Relaxed crystal structures

NdFeN2 (P3121), relaxed in r2SCAN:
{"group": "P3_121", "cell": {"a": 5.567, "c": 6.38}, "sites": [["Nd", "3b", 0.3509, 0, "5/6"], ["Fe", "3a", 0.415, 0, "1/3"], ["N", "6c", 0.4231, 0.3118, 0.2165]]}

SmFeN2 (P3121), relaxed in r2SCAN:
{"group": "P3_121", "cell": {"a": 5.512, "c": 6.324}, "sites": [["Sm", "3b", 0.3518, 0, "5/6"], ["Fe", "3a", 0.4121, 0, "1/3"], ["N", "6c", 0.4195, 0.3157, 0.2197]]}

SmFeN2 (P4/mmm), relaxed in r2SCAN:
{"group": "P4/mmm", "cell": {"a": 3.8, "c": 3.405}, "sites": [["Sm", "1d", 0.5, 0.5, 0.5], ["Fe", "1a", 0, 0, 0], ["N", "2f", 0, 0.5, 0]]}

SmFeN2 (Cmcm), relaxed in r2SCAN:
{"group": "Cmcm", "cell": {"a": 3.573, "b": 16.027, "c": 3.719}, "sites": [["Sm", "4c", 0, 0.3305, 0.25], ["Fe", "4c", 0, 0.0621, 0.25], ["N", "4c", 0, 0.1813, 0.25], ["N", "4c", 0, 0.9424, 0.25]]}
